Relaxed structures from a DFT study of the reaction Cu* + SiF4(g) → [1 Si in Cu's place, with 3 F adsorbed]* + CuF(g) at a top Cu atom (originally bonded to 1 O) on bare Cu2O(111)

They can include metastable forms and reference structures, such as a clean host or a free molecule. Learned potentials proposed many of the starting structures, and made any amorphous part.

A slab (Cu63F3O32Si), relaxed in r2SCAN+rVV10 with the first 48 atoms held:
99
Lattice="11.9648 0 0 -5.9824 10.3618 0 0 0 27.5" pbc="T T F"
O 3.5 1.739 6
O 9.482 1.739 6
O 0.509 6.92 6
O 6.491 6.92 6
Cu -1.04 2.603 6.627
Cu 4.942 2.603 6.627
Cu -4.031 7.784 6.627
Cu 1.951 7.784 6.627
Cu 3.378 0.077 6.687
Cu 9.361 0.077 6.687
Cu 2.124 2.662 6.716
Cu 8.107 2.662 6.716
Cu 0.387 5.258 6.687
Cu 6.369 5.258 6.687
Cu -0.867 7.843 6.716
Cu 5.116 7.843 6.716
O 0.505 3.472 7.111
O 6.487 3.472 7.111
O -2.486 8.653 7.111
O 3.496 8.653 7.111
Cu -2.011 4.684 7.224
Cu 3.971 4.684 7.224
Cu -5.002 9.865 7.224
Cu 0.98 9.865 7.224
O -0.15 0.395 8.472
O 5.833 0.395 8.472
O -3.141 5.576 8.472
O 2.841 5.576 8.472
Cu 0.05 3.676 8.914
Cu 6.032 3.676 8.914
Cu -2.941 8.857 8.914
Cu 3.041 8.857 8.914
Cu 1.334 1.229 9.211
Cu 4.325 1.218 9.158
Cu 7.316 1.229 9.211
Cu 10.307 1.218 9.158
Cu -1.658 6.41 9.211
Cu 1.334 6.399 9.158
Cu 4.325 6.41 9.211
Cu 7.316 6.399 9.158
Cu 2.772 3.872 9.252
Cu 8.754 3.872 9.252
Cu -0.219 9.053 9.252
Cu 5.763 9.053 9.252
O 2.842 2.11 9.836
O 8.824 2.11 9.836
O -0.149 7.291 9.836
O 5.833 7.291 9.836
O 5.649 3.91 10.716
O -0.221 4.002 10.685
O 2.752 8.844 10.736
O -3.281 9.069 10.74
Cu 5.772 2.167 11.34
Cu -1.692 9.863 11.29
Cu -0.28 2.278 11.4
Cu -1.727 4.789 11.445
Cu 1.327 9.804 11.407
Cu 4.196 9.804 11.393
Cu -4.785 9.938 11.392
Cu 7.146 4.74 11.472
Cu 4.193 4.766 11.525
Cu -3.24 7.368 11.483
Cu 1.245 4.762 11.593
Cu 2.808 7.178 11.586
Cu 2.687 2.123 11.696
Cu 8.768 2.212 11.671
Cu -0.226 7.297 11.673
Cu 5.748 7.282 11.662
O 5.822 0.399 11.891
O 11.62 0.486 11.894
O 8.691 5.598 12.07
O 2.725 5.509 12.325
Cu 4.791 0.657 13.437
O 2.459 2.234 13.548
O 8.824 2.31 13.513
Cu 0.824 3.225 13.532
Cu -1.519 3.283 13.488
Cu -0.353 5.359 13.506
O -0.294 7.277 13.51
O 5.77 7.326 13.499
Cu -1.766 8.5 13.48
Cu 4.184 8.257 13.624
Cu 8.789 0.488 13.69
Cu -0.033 0.679 13.684
Cu 7.16 3.043 13.729
Cu 5.677 5.485 13.654
Cu 1.249 8.237 13.678
Cu 4.105 2.973 13.826
Cu -2.961 5.962 13.849
Cu -4.646 8.289 13.753
O 2.717 9.132 14.169
Cu 2.603 0.54 14.322
O 5.626 3.793 14.266
O -3.202 9.063 14.733
F 0.721 0.73 15.315
O -2.869 6.539 15.559
Si -2.888 8.044 16.034
F -1.514 8.56 16.619
F -3.979 8.347 17.124

A slab (Cu63F3O32Si), relaxed in r2SCAN+rVV10 with the first 48 atoms held:
99
Lattice="11.9648 0 0 -5.9824 10.3618 0 0 0 27.5" pbc="T T F"
O 3.5 1.739 6
O 9.482 1.739 6
O 0.509 6.92 6
O 6.491 6.92 6
Cu -1.04 2.603 6.627
Cu 4.942 2.603 6.627
Cu -4.031 7.784 6.627
Cu 1.951 7.784 6.627
Cu 3.378 0.077 6.687
Cu 9.361 0.077 6.687
Cu 2.124 2.662 6.716
Cu 8.107 2.662 6.716
Cu 0.387 5.258 6.687
Cu 6.369 5.258 6.687
Cu -0.867 7.843 6.716
Cu 5.116 7.843 6.716
O 0.505 3.472 7.111
O 6.487 3.472 7.111
O -2.486 8.653 7.111
O 3.496 8.653 7.111
Cu -2.011 4.684 7.224
Cu 3.971 4.684 7.224
Cu -5.002 9.865 7.224
Cu 0.98 9.865 7.224
O -0.15 0.395 8.472
O 5.833 0.395 8.472
O -3.141 5.576 8.472
O 2.841 5.576 8.472
Cu 0.05 3.676 8.914
Cu 6.032 3.676 8.914
Cu -2.941 8.857 8.914
Cu 3.041 8.857 8.914
Cu 1.334 1.229 9.211
Cu 4.325 1.218 9.158
Cu 7.316 1.229 9.211
Cu 10.307 1.218 9.158
Cu -1.658 6.41 9.211
Cu 1.334 6.399 9.158
Cu 4.325 6.41 9.211
Cu 7.316 6.399 9.158
Cu 2.772 3.872 9.252
Cu 8.754 3.872 9.252
Cu -0.219 9.053 9.252
Cu 5.763 9.053 9.252
O 2.842 2.11 9.836
O 8.824 2.11 9.836
O -0.149 7.291 9.836
O 5.833 7.291 9.836
O 5.646 3.908 10.715
O -0.221 4.005 10.684
O 2.753 8.847 10.739
O -3.265 9.074 10.739
Cu -1.676 9.863 11.292
Cu 5.782 2.171 11.355
Cu -0.284 2.279 11.393
Cu -1.737 4.786 11.437
Cu 1.332 9.798 11.433
Cu 4.186 9.817 11.401
Cu -4.774 9.934 11.389
Cu 4.184 4.748 11.534
Cu 7.146 4.73 11.471
Cu -3.246 7.372 11.48
Cu 1.249 4.77 11.581
Cu 2.775 7.191 11.607
Cu 2.685 2.143 11.696
Cu 8.767 2.216 11.671
Cu -0.208 7.294 11.672
Cu 5.785 7.293 11.663
O 5.834 0.401 11.91
O 11.628 0.482 11.881
O 8.684 5.603 12.064
O 2.731 5.519 12.328
Cu 4.768 0.682 13.427
O 2.443 2.26 13.548
O 8.813 2.297 13.514
Cu 0.799 3.235 13.54
Cu -1.539 3.291 13.495
Cu -0.376 5.359 13.515
O -0.277 7.28 13.509
O 5.795 7.337 13.499
Cu -1.759 8.487 13.48
Cu 4.218 8.27 13.627
Cu 8.802 0.471 13.668
Cu -0.04 0.639 13.677
Cu 7.15 3.042 13.717
Cu 5.71 5.497 13.662
Cu 1.286 8.218 13.657
Cu -4.622 8.321 13.73
Cu 4.094 3.002 13.812
Cu -3.004 5.98 13.848
O 2.741 9.12 14.177
Cu 2.591 0.568 14.318
O 5.623 3.804 14.267
O -3.181 9.095 14.726
F 0.703 0.704 15.311
O -2.914 6.568 15.555
Si -2.887 8.073 16.029
F -1.493 8.552 16.6
F -3.957 8.41 17.128

A slab (Cu63F3O32Si), relaxed in r2SCAN+rVV10 with the first 48 atoms held:
99
Lattice="11.9648 0 0 -5.9824 10.3618 0 0 0 27.5" pbc="T T F"
O 3.5 1.739 6
O 9.482 1.739 6
O 0.509 6.92 6
O 6.491 6.92 6
Cu -1.04 2.603 6.627
Cu 4.942 2.603 6.627
Cu -4.031 7.784 6.627
Cu 1.951 7.784 6.627
Cu 3.378 0.077 6.687
Cu 9.361 0.077 6.687
Cu 2.124 2.662 6.716
Cu 8.107 2.662 6.716
Cu 0.387 5.258 6.687
Cu 6.369 5.258 6.687
Cu -0.867 7.843 6.716
Cu 5.116 7.843 6.716
O 0.505 3.472 7.111
O 6.487 3.472 7.111
O -2.486 8.653 7.111
O 3.496 8.653 7.111
Cu -2.011 4.684 7.224
Cu 3.971 4.684 7.224
Cu -5.002 9.865 7.224
Cu 0.98 9.865 7.224
O -0.15 0.395 8.472
O 5.833 0.395 8.472
O -3.141 5.576 8.472
O 2.841 5.576 8.472
Cu 0.05 3.676 8.914
Cu 6.032 3.676 8.914
Cu -2.941 8.857 8.914
Cu 3.041 8.857 8.914
Cu 1.334 1.229 9.211
Cu 4.325 1.218 9.158
Cu 7.316 1.229 9.211
Cu 10.307 1.218 9.158
Cu -1.658 6.41 9.211
Cu 1.334 6.399 9.158
Cu 4.325 6.41 9.211
Cu 7.316 6.399 9.158
Cu 2.772 3.872 9.252
Cu 8.754 3.872 9.252
Cu -0.219 9.053 9.252
Cu 5.763 9.053 9.252
O 2.842 2.11 9.836
O 8.824 2.11 9.836
O -0.149 7.291 9.836
O 5.833 7.291 9.836
O -0.206 3.941 10.707
O 5.617 3.929 10.72
O 2.771 8.834 10.74
O -3.261 9.097 10.73
Cu 5.743 2.182 11.327
Cu -1.682 9.887 11.305
Cu -0.272 2.216 11.426
Cu -1.732 4.748 11.407
Cu 7.147 4.724 11.421
Cu 1.34 9.792 11.403
Cu 4.207 9.781 11.45
Cu -4.767 9.935 11.416
Cu 4.149 4.747 11.549
Cu -3.241 7.394 11.475
Cu 2.772 7.177 11.601
Cu 8.787 2.062 11.665
Cu 2.722 2.294 11.676
Cu 1.224 4.731 11.653
Cu -0.333 7.318 11.669
Cu 5.798 7.344 11.663
O 5.845 0.417 11.867
O 11.641 0.427 12.002
O 8.691 5.608 11.991
O 2.704 5.523 12.362
Cu 7.013 2.807 13.418
Cu 4.977 0.685 13.515
O 8.774 2.098 13.496
O 2.582 2.535 13.51
Cu -1.626 3.233 13.464
Cu -0.54 5.371 13.501
O -0.486 7.284 13.511
O 5.82 7.382 13.499
Cu 4.163 8.177 13.631
Cu 8.723 0.282 13.688
Cu -0.141 1.023 13.728
Cu 0.786 3.339 13.662
Cu 5.827 5.539 13.651
Cu 1.127 8.143 13.692
Cu -4.652 8.44 13.75
Cu 8.63 5.179 13.778
Cu -1.861 8.483 13.803
Cu 2.642 0.748 13.947
Cu 4.273 3.06 13.961
O 2.646 8.932 14.214
O -3.284 9.392 14.439
O 5.835 3.875 14.588
F 0.266 1.995 15.206
O 8.192 4.789 15.489
Si 6.844 4.089 15.918
F 7.018 2.644 16.529
F 6.003 4.915 16.961

A slab (Cu63F3O32Si), relaxed in r2SCAN+rVV10 with the first 48 atoms held:
99
Lattice="11.9648 0 0 -5.9824 10.3618 0 0 0 27.5" pbc="T T F"
O 3.5 1.739 6
O 9.482 1.739 6
O 0.509 6.92 6
O 6.491 6.92 6
Cu -1.04 2.603 6.627
Cu 4.942 2.603 6.627
Cu -4.031 7.784 6.627
Cu 1.951 7.784 6.627
Cu 3.378 0.077 6.687
Cu 9.361 0.077 6.687
Cu 2.124 2.662 6.716
Cu 8.107 2.662 6.716
Cu 0.387 5.258 6.687
Cu 6.369 5.258 6.687
Cu -0.867 7.843 6.716
Cu 5.116 7.843 6.716
O 0.505 3.472 7.111
O 6.487 3.472 7.111
O -2.486 8.653 7.111
O 3.496 8.653 7.111
Cu -2.011 4.684 7.224
Cu 3.971 4.684 7.224
Cu -5.002 9.865 7.224
Cu 0.98 9.865 7.224
O -0.15 0.395 8.472
O 5.833 0.395 8.472
O -3.141 5.576 8.472
O 2.841 5.576 8.472
Cu 0.05 3.676 8.914
Cu 6.032 3.676 8.914
Cu -2.941 8.857 8.914
Cu 3.041 8.857 8.914
Cu 1.334 1.229 9.211
Cu 4.325 1.218 9.158
Cu 7.316 1.229 9.211
Cu 10.307 1.218 9.158
Cu -1.658 6.41 9.211
Cu 1.334 6.399 9.158
Cu 4.325 6.41 9.211
Cu 7.316 6.399 9.158
Cu 2.772 3.872 9.252
Cu 8.754 3.872 9.252
Cu -0.219 9.053 9.252
Cu 5.763 9.053 9.252
O 2.842 2.11 9.836
O 8.824 2.11 9.836
O -0.149 7.291 9.836
O 5.833 7.291 9.836
O -0.152 3.815 10.723
O 5.641 4.032 10.706
O 2.677 8.849 10.736
O -3.202 9.044 10.742
Cu 1.273 9.926 11.303
Cu -0.229 2.084 11.438
Cu 5.702 2.311 11.379
Cu -1.672 4.628 11.409
Cu 7.204 4.743 11.418
Cu -4.735 9.846 11.42
Cu -1.723 9.989 11.372
Cu -3.165 7.326 11.458
Cu 4.16 9.717 11.456
Cu 4.166 4.796 11.574
Cu 2.717 7.172 11.579
Cu 8.838 1.909 11.653
Cu 2.822 2.222 11.674
Cu 1.27 4.634 11.653
Cu -0.237 7.163 11.679
Cu 5.787 7.34 11.662
O 5.783 0.56 11.903
O 11.647 0.288 12.012
O -3.176 5.539 11.99
O 2.686 5.521 12.372
Cu 7.207 2.859 13.342
O 8.827 1.877 13.484
O 2.805 2.371 13.506
Cu -1.539 2.976 13.455
Cu -0.454 5.07 13.523
O -0.332 6.952 13.527
O 5.817 7.392 13.495
Cu 0.02 9.946 13.511
Cu 0.976 3.116 13.611
Cu -0.005 0.876 13.717
Cu 5.882 5.562 13.686
Cu 4.131 8.118 13.693
Cu -4.563 8.321 13.688
Cu 8.594 0.086 13.812
Cu 2.879 0.542 13.754
Cu 8.807 5.05 13.765
Cu -1.693 8.162 13.786
Cu 4.435 3.103 13.866
Cu 1.175 7.909 13.924
O -3.087 9.18 14.262
O 6.004 3.871 14.536
O 2.639 8.771 14.464
F 0.435 1.843 15.185
O 8.397 4.648 15.481
Si 7.004 4.016 15.879
F 7.098 2.556 16.472
F 6.199 4.875 16.925

A slab (Cu63F3O32Si), relaxed in r2SCAN+rVV10 with the first 48 atoms held:
99
Lattice="11.9648 0 0 -5.9824 10.3618 0 0 0 27.5" pbc="T T F"
O 3.5 1.739 6
O 9.482 1.739 6
O 0.509 6.92 6
O 6.491 6.92 6
Cu -1.04 2.603 6.627
Cu 4.942 2.603 6.627
Cu -4.031 7.784 6.627
Cu 1.951 7.784 6.627
Cu 3.378 0.077 6.687
Cu 9.361 0.077 6.687
Cu 2.124 2.662 6.716
Cu 8.107 2.662 6.716
Cu 0.387 5.258 6.687
Cu 6.369 5.258 6.687
Cu -0.867 7.843 6.716
Cu 5.116 7.843 6.716
O 0.505 3.472 7.111
O 6.487 3.472 7.111
O -2.486 8.653 7.111
O 3.496 8.653 7.111
Cu -2.011 4.684 7.224
Cu 3.971 4.684 7.224
Cu -5.002 9.865 7.224
Cu 0.98 9.865 7.224
O -0.15 0.395 8.472
O 5.833 0.395 8.472
O -3.141 5.576 8.472
O 2.841 5.576 8.472
Cu 0.05 3.676 8.914
Cu 6.032 3.676 8.914
Cu -2.941 8.857 8.914
Cu 3.041 8.857 8.914
Cu 1.334 1.229 9.211
Cu 4.325 1.218 9.158
Cu 7.316 1.229 9.211
Cu 10.307 1.218 9.158
Cu -1.658 6.41 9.211
Cu 1.334 6.399 9.158
Cu 4.325 6.41 9.211
Cu 7.316 6.399 9.158
Cu 2.772 3.872 9.252
Cu 8.754 3.872 9.252
Cu -0.219 9.053 9.252
Cu 5.763 9.053 9.252
O 2.842 2.11 9.836
O 8.824 2.11 9.836
O -0.149 7.291 9.836
O 5.833 7.291 9.836
O -0.253 3.84 10.703
O 5.579 3.986 10.688
O 2.68 8.914 10.744
O -3.099 8.994 10.752
Cu 4.221 9.789 11.301
Cu -1.656 10.016 11.322
Cu -0.263 2.089 11.353
Cu 5.714 2.282 11.404
Cu -1.749 4.668 11.443
Cu 7.119 4.75 11.408
Cu -4.621 9.82 11.403
Cu 1.263 9.916 11.402
Cu 4.099 4.807 11.487
Cu 2.621 7.208 11.511
Cu -3.159 7.28 11.454
Cu 1.197 4.662 11.567
Cu 2.647 2.009 11.666
Cu 8.608 2.197 11.661
Cu -0.162 7.096 11.681
Cu 5.756 7.424 11.665
O 11.753 0.298 11.854
O 5.815 0.555 12.024
O 8.681 5.529 12.047
O 2.627 5.541 12.27
Cu 10.952 0.667 13.531
O 2.454 1.995 13.505
O 8.515 2.33 13.504
Cu 0.718 2.802 13.519
Cu -1.66 3.036 13.519
O -0.138 6.897 13.532
O 5.649 7.612 13.5
Cu -0.325 4.991 13.568
Cu 5.496 5.778 13.645
Cu -0.598 9.926 13.574
Cu 3.963 3.029 13.674
Cu 6.932 3.223 13.705
Cu 2.827 0.212 13.801
Cu -2.936 5.349 13.845
Cu 1.176 8.163 13.808
Cu -4.61 8.251 13.766
Cu 4.092 8.549 13.816
Cu 8.545 0.551 13.905
Cu -1.661 7.852 13.918
O 5.381 4.045 14.067
O -3.045 8.878 14.406
O 2.52 9.201 14.416
O -2.77 5.325 15.627
F -0.199 5.059 16.148
F -1.7 3.063 16.486
Si -1.689 4.647 16.547
F -1.857 5.038 18.057

A slab (Cu63F3O32Si), relaxed in r2SCAN+rVV10 with the first 48 atoms held:
99
Lattice="11.9648 0 0 -5.9824 10.3618 0 0 0 27.5" pbc="T T F"
O 3.5 1.739 6
O 9.482 1.739 6
O 0.509 6.92 6
O 6.491 6.92 6
Cu -1.04 2.603 6.627
Cu 4.942 2.603 6.627
Cu -4.031 7.784 6.627
Cu 1.951 7.784 6.627
Cu 3.378 0.077 6.687
Cu 9.361 0.077 6.687
Cu 2.124 2.662 6.716
Cu 8.107 2.662 6.716
Cu 0.387 5.258 6.687
Cu 6.369 5.258 6.687
Cu -0.867 7.843 6.716
Cu 5.116 7.843 6.716
O 0.505 3.472 7.111
O 6.487 3.472 7.111
O -2.486 8.653 7.111
O 3.496 8.653 7.111
Cu -2.011 4.684 7.224
Cu 3.971 4.684 7.224
Cu -5.002 9.865 7.224
Cu 0.98 9.865 7.224
O -0.15 0.395 8.472
O 5.833 0.395 8.472
O -3.141 5.576 8.472
O 2.841 5.576 8.472
Cu 0.05 3.676 8.914
Cu 6.032 3.676 8.914
Cu -2.941 8.857 8.914
Cu 3.041 8.857 8.914
Cu 1.334 1.229 9.211
Cu 4.325 1.218 9.158
Cu 7.316 1.229 9.211
Cu 10.307 1.218 9.158
Cu -1.658 6.41 9.211
Cu 1.334 6.399 9.158
Cu 4.325 6.41 9.211
Cu 7.316 6.399 9.158
Cu 2.772 3.872 9.252
Cu 8.754 3.872 9.252
Cu -0.219 9.053 9.252
Cu 5.763 9.053 9.252
O 2.842 2.11 9.836
O 8.824 2.11 9.836
O -0.149 7.291 9.836
O 5.833 7.291 9.836
O -0.248 3.842 10.704
O 5.585 3.995 10.688
O 2.682 8.911 10.745
O -3.098 8.992 10.752
Cu -0.257 2.086 11.345
Cu 4.224 9.777 11.31
Cu -1.657 10.015 11.323
Cu 5.704 2.289 11.403
Cu -1.747 4.666 11.442
Cu 7.128 4.748 11.409
Cu -4.616 9.819 11.41
Cu 1.27 9.922 11.399
Cu 4.099 4.786 11.501
Cu 2.634 7.211 11.53
Cu -3.169 7.279 11.457
Cu 1.211 4.657 11.56
Cu 2.654 2.014 11.668
Cu 8.614 2.174 11.662
Cu -0.141 7.1 11.68
Cu 5.785 7.45 11.664
O 11.755 0.296 11.852
O 5.816 0.559 12.012
O 8.687 5.529 12.051
O 2.635 5.541 12.276
Cu 10.978 0.68 13.537
O 2.468 2.011 13.51
O 8.521 2.299 13.506
Cu 0.716 2.789 13.52
Cu -1.665 3.031 13.518
O -0.123 6.882 13.529
O 5.691 7.613 13.5
Cu 3.981 3.051 13.648
Cu -0.326 4.98 13.567
Cu 5.54 5.781 13.638
Cu -0.552 9.914 13.562
Cu 6.946 3.207 13.691
Cu 2.85 0.225 13.793
Cu -2.928 5.342 13.849
Cu 1.203 8.137 13.804
Cu -4.57 8.26 13.762
Cu 4.121 8.538 13.802
Cu 8.562 0.516 13.9
Cu -1.633 7.854 13.92
O 5.406 4.052 14.061
O -3.008 8.893 14.406
O 2.549 9.169 14.422
O -2.772 5.322 15.632
F -0.211 4.995 16.169
F 10.212 3.022 16.45
Si -1.712 4.604 16.547
F -1.885 4.965 18.063
